Relaxed structures from a DFT study of the recoil ejection of Cl from the surface of Si(100)-(2×1), with one H on each dimer atom, then modified (added HCl: 2.5 per nm²)

They can include metastable forms, forms that only their symmetry keeps from distorting, and reference structures, such as a clean host or a free molecule. Many lattices were held, and may come from another functional. Learned potentials proposed many of the starting structures, and made any amorphous part.

A slab (3 Cl, 27 H and 56 Si atoms), relaxed in r2SCAN with the first 32 atoms held:
86
Lattice="10.8715 0 0 0 10.8715 0 0 0 26.2" pbc="T T F"
H 0.806 0.806 2.005
H 6.239 0.804 2
H 1.912 1.912 2.005
H 7.35 1.914 2
H 3.524 3.524 2.005
H 8.957 3.522 2
H 4.63 4.63 2.005
H 10.068 4.632 2
H 0.804 6.239 2
H 6.242 6.242 2.005
H 7.348 7.348 2.005
H 1.914 7.35 2
H 3.522 8.957 2
H 8.959 8.959 2.005
H 4.632 10.068 2
H 10.066 10.066 2.005
Si 0 0 2.928
Si 5.436 0 2.928
Si 2.718 2.718 2.928
Si 8.154 2.718 2.928
Si 0 5.436 2.928
Si 5.436 5.436 2.928
Si 2.718 8.154 2.928
Si 8.154 8.154 2.928
Si 4.077 1.359 4.287
Si 9.513 1.359 4.287
Si 1.359 4.077 4.287
Si 6.795 4.077 4.287
Si 4.077 6.795 4.287
Si 9.513 6.795 4.287
Si 1.359 9.513 4.287
Si 6.795 9.513 4.287
Si 8.145 0.022 5.645
Si 10.864 2.736 5.645
Si 2.707 5.432 5.649
Si 8.16 5.418 5.64
Si 0.014 8.153 5.64
Si 5.419 8.159 5.639
Si 2.735 10.865 5.647
Si 5.441 2.701 5.65
Si 1.383 1.387 6.964
Si 4.052 4.039 6.984
Si 9.509 4.077 7.046
Si 1.36 6.796 7.028
Si 6.769 6.768 6.951
Si 4.081 9.508 7.043
Si 9.536 9.546 6.959
Si 6.796 1.364 7.053
Si 8.152 8.155 8.221
Si 0.045 0.045 8.305
Si 5.406 5.392 8.302
Si 2.708 2.703 8.387
Si 8.159 2.72 8.441
Si 10.848 5.474 8.411
Si 2.714 8.143 8.415
Si 5.454 10.851 8.425
Si 4.005 1.274 9.748
Si 9.57 1.329 9.742
Si 1.344 4.087 9.73
Si 6.828 4.189 9.729
Si 4.141 6.766 9.722
Si 9.443 6.892 9.702
Si 6.867 9.432 9.698
Si 1.3 9.527 9.72
H 4.803 2.098 10.68
H 6.034 3.405 10.699
Si 7.687 5.991 10.947
Si 5.954 7.659 10.948
Si 10.365 8.652 10.932
Si 8.662 10.359 10.911
Si 2.683 5.497 11.045
Si 10.789 2.819 11.091
Si 2.785 10.678 11.089
H 3.738 9.675 11.643
H 9.811 3.744 11.731
H 1.8 6.423 11.808
H 2.131 0.489 12.231
H 0.687 2.146 12.161
H 8.059 5.622 12.341
H 5.59 8.036 12.342
H 10.71 8.283 12.335
Cl 3.725 4.394 12.459
Cl 6.479 1.355 13.038
Si 7.997 10.843 13.088
H 7.49 9.677 13.842
Cl 9.562 0.745 14.166
